Relaxed structures: P-4m2 InGaAs2(100) [zincblende (110)] on P2/c ScNbO4(110)

3 cells of InGaAs2(100) on 2 of ScNbO4(110), with [011] along [1-10]; the film is strained by +3.6% and −0.4% in the plane and −0.7% along its normal. The learned potential PET-MAD placed the film on the substrate, for up to three pairs of terminations. DFT then relaxed up to 6 Å on each side of the interface, with the rest of the substrate held and the rest of the film rigid, and the same atoms of each slab alone.

The interface (36 As, 18 Ga, 18 In, 20 Nb, 80 O and 20 Sc atoms), relaxed in r2SCAN+rVV10:
192
Lattice="-0.0962 7.4417 0 -10.1778 0 0 0 0 56" pbc="T T F"
O -6.346 0.839 6.553
O -1.257 0.839 6.553
O -5.863 4.289 6.609
O -0.774 4.289 6.609
Sc -6.095 6.288 7.189
Sc -1.007 6.288 7.189
Nb -6.355 2.581 7.285
Nb -1.267 2.581 7.285
O -8.081 2.981 7.678
O -2.992 2.981 7.678
O -9.42 6.882 7.786
O -4.331 6.882 7.786
O -5.469 2.303 8.925
O -0.38 2.303 8.925
O -7.075 5.982 8.92
O -1.986 5.982 8.92
Nb -8.751 6.907 9.501
Nb -3.662 6.907 9.501
Sc -8.775 3.164 9.552
Sc -3.687 3.164 9.552
O -7.917 1.176 9.752
O -2.828 1.176 9.752
O -9.678 4.988 9.787
O -4.59 4.988 9.787
O -7.025 3.673 10.626
O -1.936 3.673 10.626
O -5.284 7.287 10.576
O -0.195 7.287 10.576
Sc -6.198 1.618 10.845
Sc -1.109 1.618 10.845
Nb -6.206 5.343 10.853
Nb -1.117 5.343 10.853
O -7.813 6.351 11.36
O -2.724 6.351 11.36
O -9.569 2.643 11.48
O -4.48 2.643 11.48
O -5.443 5.283 12.566
O -0.355 5.283 12.566
O -7.155 1.581 12.66
O -2.066 1.581 12.66
Nb -8.761 2.604 13.175
Nb -3.672 2.604 13.175
Sc -8.809 6.321 13.178
Sc -3.72 6.321 13.178
O -9.7 0.673 13.432
O -4.611 0.673 13.432
O -7.988 4.303 13.398
O -2.899 4.303 13.398
O -5.278 2.946 14.268
O -0.19 2.946 14.268
O -7.086 6.758 14.302
O -1.998 6.758 14.302
Nb -6.217 1.015 14.525
Nb -1.128 1.015 14.525
Sc -6.265 4.74 14.521
Sc -1.176 4.74 14.521
O -7.823 2.038 15.039
O -2.734 2.038 15.039
O -9.631 5.778 15.134
O -4.542 5.778 15.134
O -5.443 0.959 16.237
O -0.354 0.959 16.237
O -7.251 4.699 16.332
O -2.163 4.699 16.332
Sc -8.809 1.997 16.85
Sc -3.72 1.997 16.85
Nb -8.857 5.722 16.846
Nb -3.769 5.722 16.846
O -9.796 3.791 17.103
O -4.707 3.791 17.103
O -8.084 7.421 17.069
O -2.995 7.421 17.069
O -5.375 6.064 17.94
O -0.286 6.064 17.94
O -7.086 2.433 17.974
O -1.998 2.433 17.974
Sc -6.265 0.416 18.193
Sc -1.176 0.416 18.193
Nb -6.313 4.132 18.196
Nb -1.224 4.132 18.196
O -7.919 5.156 18.711
O -2.83 5.156 18.711
O -9.631 1.454 18.806
O -4.542 1.454 18.806
O -5.569 4.08 19.93
O -0.394 4.066 19.886
O -7.264 0.353 19.979
O -2.107 0.42 20.019
Nb -8.798 1.433 20.496
Nb -3.783 1.393 20.522
Sc -8.865 5.146 20.507
Sc -3.86 5.056 20.557
O -8.061 3.137 20.704
O -2.964 3.068 20.733
O -9.864 6.934 20.792
O -4.817 6.875 20.759
O -5.36 1.751 21.576
O -2.126 5.504 21.618
O -0.117 1.743 21.833
Sc -1.182 3.529 21.766
O -7.239 5.543 21.766
Nb -1.338 7.18 21.818
Nb -6.387 7.256 21.899
Sc -6.37 3.507 21.974
O -7.802 1 22.325
O -2.882 0.735 22.379
O -9.754 4.632 22.419
O -4.607 4.445 22.582
O -5.564 7.221 23.51
O -1.981 3.48 23.6
O -0.753 7.218 23.572
O -7.385 3.559 23.73
Sc -9.177 0.832 23.826
Nb -8.694 4.858 23.967
Sc -3.75 0.405 24.15
Nb -3.596 3.988 24.176
O -8.298 6.651 24.223
O -4.33 2.323 24.541
O -3.457 5.946 24.916
O -9.702 4.326 25.375
As -6.244 6.053 26.496
As -9.393 1.287 26.562
As -2.641 3.671 26.785
Ga -3.79 5.832 26.889
Ga -0.175 3.564 26.963
Ga -7.069 0.778 27.191
In -0.209 7.304 28.637
In -6.934 4.863 28.726
As -2.828 7.234 28.709
As -6.143 2.306 28.839
In -3.531 2.29 28.766
As -9.54 4.81 28.881
As -9.434 1.222 30.756
Ga -0.18 3.586 30.848
As -2.66 3.708 30.805
Ga -3.569 6.077 30.8
As -6.058 6.2 30.812
Ga -6.942 1.101 30.851
As -6.143 2.279 32.861
In -3.521 2.337 32.862
As -9.568 4.759 32.861
In -6.945 4.817 32.862
As -2.815 7.24 32.861
In -0.192 7.298 32.862
Ga -6.922 1.121 34.912
As -9.405 1.247 34.913
Ga -0.169 3.602 34.912
As -2.652 3.727 34.913
Ga -3.593 6.082 34.912
As -6.077 6.208 34.913
As -6.143 2.279 36.963
In -3.521 2.337 36.963
As -9.568 4.759 36.963
In -6.945 4.817 36.963
As -2.815 7.24 36.963
In -0.192 7.298 36.963
Ga -6.922 1.121 39.014
As -9.405 1.247 39.014
Ga -0.169 3.602 39.014
As -2.652 3.727 39.014
Ga -3.593 6.082 39.014
As -6.077 6.208 39.014
As -6.143 2.279 41.064
In -3.521 2.337 41.065
As -9.568 4.759 41.064
In -6.945 4.817 41.065
As -2.815 7.24 41.064
In -0.192 7.298 41.065
Ga -6.922 1.121 43.115
As -9.405 1.247 43.115
Ga -0.169 3.602 43.115
As -2.652 3.727 43.115
Ga -3.593 6.082 43.115
As -6.077 6.208 43.115
In -3.523 2.329 45.15
In -6.948 4.81 45.15
In -0.195 7.291 45.15
As -6.156 2.261 45.171
As -9.581 4.741 45.171
As -2.828 7.222 45.171
As -9.408 1.251 47.235
As -2.655 3.732 47.235
As -6.08 6.212 47.235
Ga -6.923 1.131 47.268
Ga -0.17 3.612 47.268
Ga -3.595 6.092 47.268
In -3.767 1.995 48.816
In -7.191 4.475 48.816
In -0.438 6.956 48.816
As -6.281 2.114 49.441
As -9.706 4.594 49.441
As -2.953 7.075 49.441

The strained slab of P-4m2 InGaAs2(100) [zincblende (110)] alone (36 As, 18 Ga and 18 In atoms), relaxed in r2SCAN+rVV10:
72
Lattice="-0.0962 7.4417 0 -10.1778 0 0 0 0 38.4" pbc="T T F"
As -9.461 1.153 7.697
As -2.708 3.633 7.697
As -6.133 6.114 7.697
Ga -7.13 0.79 8.461
Ga -0.377 3.271 8.461
Ga -3.802 5.751 8.461
In -3.495 2.37 9.903
In -6.92 4.851 9.903
In -0.167 7.331 9.903
As -6.117 2.314 10.081
As -9.542 4.795 10.081
As -2.789 7.275 10.081
As -9.4 1.227 12.041
As -2.647 3.708 12.041
As -6.072 6.188 12.041
Ga -6.907 1.113 12.11
Ga -0.154 3.594 12.11
Ga -3.579 6.075 12.11
As -6.127 2.29 14.129
In -3.504 2.348 14.129
As -9.551 4.77 14.129
In -6.929 4.828 14.129
As -2.798 7.251 14.129
In -0.176 7.309 14.129
Ga -6.905 1.132 16.179
As -9.389 1.258 16.179
Ga -0.152 3.612 16.179
As -2.636 3.738 16.179
Ga -3.577 6.093 16.179
As -6.06 6.219 16.179
As -6.127 2.29 18.23
In -3.504 2.348 18.23
As -9.551 4.77 18.23
In -6.929 4.828 18.23
As -2.798 7.251 18.23
In -0.176 7.309 18.23
Ga -6.905 1.132 20.28
As -9.389 1.258 20.281
Ga -0.152 3.612 20.28
As -2.636 3.738 20.281
Ga -3.577 6.093 20.28
As -6.06 6.219 20.281
As -6.127 2.29 22.331
In -3.504 2.348 22.331
As -9.551 4.77 22.331
In -6.929 4.828 22.331
As -2.798 7.251 22.331
In -0.176 7.309 22.331
Ga -6.905 1.132 24.382
As -9.389 1.258 24.382
Ga -0.152 3.612 24.382
As -2.636 3.738 24.382
Ga -3.577 6.093 24.382
As -6.06 6.219 24.382
As -6.14 2.272 26.438
In -3.507 2.34 26.417
As -9.564 4.752 26.438
In -6.931 4.821 26.417
As -2.811 7.233 26.438
In -0.178 7.301 26.417
Ga -6.907 1.142 28.535
As -9.391 1.262 28.502
Ga -0.154 3.623 28.535
As -2.638 3.742 28.502
Ga -3.578 6.103 28.535
As -6.063 6.223 28.502
In -3.75 2.006 30.083
In -7.175 4.486 30.083
In -0.421 6.967 30.083
As -6.265 2.125 30.708
As -9.69 4.605 30.708
As -2.936 7.086 30.708

The interface (36 As, 18 Ga, 18 In, 20 Nb, 80 O and 20 Sc atoms), relaxed in r2SCAN+rVV10:
192
Lattice="-0.0962 7.4417 0 -10.1778 0 0 0 0 57.6" pbc="T T F"
O -6.346 0.839 7.254
O -1.257 0.839 7.254
O -5.863 4.289 7.311
O -0.774 4.289 7.311
Sc -6.095 6.288 7.891
Sc -1.007 6.288 7.891
Nb -6.355 2.581 7.986
Nb -1.267 2.581 7.986
O -8.081 2.981 8.379
O -2.992 2.981 8.379
O -9.42 6.882 8.488
O -4.331 6.882 8.488
O -5.469 2.303 9.627
O -0.38 2.303 9.627
O -7.075 5.982 9.621
O -1.986 5.982 9.621
Nb -8.751 6.907 10.203
Nb -3.662 6.907 10.203
Sc -8.775 3.164 10.254
Sc -3.687 3.164 10.254
O -7.917 1.176 10.453
O -2.828 1.176 10.453
O -9.678 4.988 10.488
O -4.59 4.988 10.488
O -7.025 3.673 11.327
O -1.936 3.673 11.327
O -5.284 7.287 11.278
O -0.195 7.287 11.278
Sc -6.198 1.618 11.546
Sc -1.109 1.618 11.546
Nb -6.206 5.343 11.555
Nb -1.117 5.343 11.555
O -7.813 6.351 12.061
O -2.724 6.351 12.061
O -9.569 2.643 12.182
O -4.48 2.643 12.182
O -5.443 5.283 13.267
O -0.355 5.283 13.267
O -7.155 1.581 13.362
O -2.066 1.581 13.362
Nb -8.761 2.604 13.876
Nb -3.672 2.604 13.876
Sc -8.809 6.321 13.88
Sc -3.72 6.321 13.88
O -9.7 0.673 14.133
O -4.611 0.673 14.133
O -7.988 4.303 14.099
O -2.899 4.303 14.099
O -5.278 2.946 14.97
O -0.19 2.946 14.97
O -7.086 6.758 15.004
O -1.998 6.758 15.004
Nb -6.217 1.015 15.226
Nb -1.128 1.015 15.226
Sc -6.265 4.74 15.223
Sc -1.176 4.74 15.223
O -7.823 2.038 15.741
O -2.734 2.038 15.741
O -9.631 5.778 15.836
O -4.542 5.778 15.836
O -5.443 0.959 16.939
O -0.354 0.959 16.939
O -7.251 4.699 17.034
O -2.163 4.699 17.034
Nb -8.857 5.722 17.548
Nb -3.769 5.722 17.548
Sc -8.809 1.997 17.552
Sc -3.72 1.997 17.552
O -9.796 3.791 17.805
O -4.707 3.791 17.805
O -8.084 7.421 17.771
O -2.995 7.421 17.771
O -5.375 6.064 18.641
O -0.286 6.064 18.641
O -7.086 2.433 18.675
O -1.998 2.433 18.675
Sc -6.265 0.416 18.895
Sc -1.176 0.416 18.895
Nb -6.313 4.132 18.898
Nb -1.224 4.132 18.898
O -7.919 5.156 19.412
O -2.83 5.156 19.412
O -9.631 1.454 19.507
O -4.542 1.454 19.507
O -5.497 4.079 20.597
O -0.46 4.061 20.609
O -7.204 0.412 20.723
O -2.169 0.388 20.691
Nb -8.88 1.399 21.23
Nb -3.716 1.386 21.202
Sc -8.928 5.079 21.219
Sc -3.779 5.152 21.222
O -8.032 3.06 21.436
O -3.015 3.119 21.424
O -9.879 6.892 21.475
O -4.773 6.919 21.544
O -0.293 1.754 22.292
O -7.213 5.503 22.341
O -2.072 5.597 22.302
Sc -6.258 3.51 22.502
Nb -6.466 7.202 22.547
O -5.218 1.701 22.55
Sc -1.323 3.553 22.578
Nb -1.253 7.264 22.663
O -8.006 0.757 23.075
O -2.717 0.951 23.099
O -9.698 4.415 23.124
O -4.622 4.576 23.2
O -7.07 3.469 24.311
O -0.397 7.128 24.273
O -6.024 7.266 24.343
O -2.102 3.923 24.411
Sc -4.165 0.855 24.525
Nb -8.794 3.878 24.684
Sc -8.73 0.361 24.932
Nb -3.732 4.597 24.85
O -3.448 6.425 25.022
O -9.379 2.223 25.261
O -4.279 2.61 25.483
O -8.666 5.392 25.771
As -1.479 2.877 27.431
As -5.01 5.123 27.415
As -8.225 0.394 27.632
In -4.069 2.719 27.695
In -7.599 5.362 27.701
In -0.635 0.503 27.965
As -5.082 1.176 29.526
As -1.78 6.158 29.52
Ga -4.266 6.261 29.473
As -8.522 3.78 29.565
Ga -0.836 3.787 29.577
Ga -7.538 1.485 29.662
In -0.814 0.148 31.595
As -8.354 0.242 31.632
In -4.218 2.615 31.577
As -1.595 2.695 31.646
In -7.627 5.149 31.616
As -5.001 5.17 31.589
As -5.083 1.257 33.657
Ga -7.567 1.382 33.656
As -8.508 3.737 33.657
Ga -0.814 3.863 33.656
As -1.755 6.218 33.657
Ga -4.239 6.344 33.656
As -8.346 0.225 35.707
In -0.79 0.167 35.707
In -4.215 2.647 35.707
As -1.593 2.705 35.707
In -7.64 5.128 35.707
As -5.017 5.186 35.707
As -5.083 1.257 37.758
Ga -7.567 1.382 37.758
As -8.508 3.737 37.758
Ga -0.814 3.863 37.758
As -1.755 6.218 37.758
Ga -4.239 6.344 37.758
As -8.346 0.225 39.808
In -0.79 0.167 39.809
In -4.215 2.647 39.809
As -1.593 2.705 39.808
In -7.64 5.128 39.809
As -5.017 5.186 39.808
As -5.083 1.257 41.859
Ga -7.567 1.382 41.859
As -8.508 3.737 41.859
Ga -0.814 3.863 41.859
As -1.755 6.218 41.859
Ga -4.239 6.344 41.859
As -8.346 0.225 43.91
In -0.79 0.167 43.91
In -4.215 2.647 43.91
As -1.593 2.705 43.91
In -7.64 5.128 43.91
As -5.017 5.186 43.91
Ga -7.565 1.402 45.935
Ga -0.812 3.883 45.935
Ga -4.236 6.363 45.935
As -5.071 1.29 45.993
As -8.496 3.771 45.993
As -1.743 6.251 45.993
As -8.352 0.208 47.968
As -1.599 2.689 47.968
As -5.024 5.169 47.968
In -0.8 0.146 48.141
In -4.225 2.626 48.141
In -7.65 5.107 48.141
Ga -7.352 1.716 49.602
Ga -0.599 4.197 49.602
Ga -4.024 6.677 49.602
As -5.011 1.362 50.35
As -8.435 3.843 50.35
As -1.682 6.323 50.35

The strained slab of P-4m2 InGaAs2(100) [zincblende (110)] alone (36 As, 18 Ga and 18 In atoms), relaxed in r2SCAN+rVV10:
72
Lattice="-0.0962 7.4417 0 -10.1778 0 0 0 0 38.4" pbc="T T F"
As -8.245 0.369 7.707
As -1.491 2.849 7.707
As -4.916 5.33 7.707
In -0.581 0.49 8.322
In -4.005 2.97 8.322
In -7.43 5.451 8.322
As -5.111 1.228 9.899
Ga -7.601 1.344 9.871
As -8.536 3.708 9.899
Ga -0.848 3.825 9.871
As -1.783 6.189 9.899
Ga -4.273 6.305 9.871
In -0.816 0.149 11.976
As -8.36 0.222 11.966
In -4.241 2.63 11.976
As -1.607 2.702 11.966
In -7.665 5.111 11.976
As -5.032 5.183 11.966
As -5.112 1.239 14.019
Ga -7.596 1.365 14.019
As -8.537 3.72 14.019
Ga -0.843 3.846 14.019
As -1.784 6.201 14.019
Ga -4.268 6.326 14.019
In -0.819 0.149 16.07
As -8.375 0.208 16.07
In -4.244 2.63 16.07
As -1.622 2.688 16.07
In -7.669 5.11 16.07
As -5.046 5.169 16.07
As -5.112 1.239 18.12
Ga -7.596 1.365 18.12
As -8.537 3.72 18.12
Ga -0.843 3.846 18.12
As -1.784 6.201 18.12
Ga -4.268 6.326 18.12
In -0.819 0.149 20.171
As -8.375 0.208 20.171
In -4.244 2.63 20.171
As -1.622 2.688 20.171
In -7.669 5.11 20.171
As -5.046 5.169 20.171
As -5.112 1.239 22.222
Ga -7.596 1.365 22.222
As -8.537 3.72 22.222
Ga -0.843 3.846 22.222
As -1.784 6.201 22.222
Ga -4.268 6.326 22.222
In -0.819 0.149 24.272
As -8.375 0.208 24.272
In -4.244 2.63 24.272
As -1.622 2.688 24.272
In -7.669 5.11 24.272
As -5.046 5.169 24.272
Ga -7.594 1.385 26.298
Ga -0.841 3.865 26.298
Ga -4.265 6.346 26.298
As -5.1 1.273 26.355
As -8.525 3.753 26.355
As -1.772 6.234 26.355
As -8.382 0.191 28.331
As -1.628 2.671 28.331
As -5.053 5.152 28.331
In -0.829 0.129 28.503
In -4.254 2.609 28.503
In -7.679 5.09 28.503
Ga -7.381 1.699 29.965
Ga -0.628 4.179 29.965
Ga -4.053 6.66 29.965
As -5.04 1.345 30.712
As -8.464 3.825 30.712
As -1.711 6.306 30.712
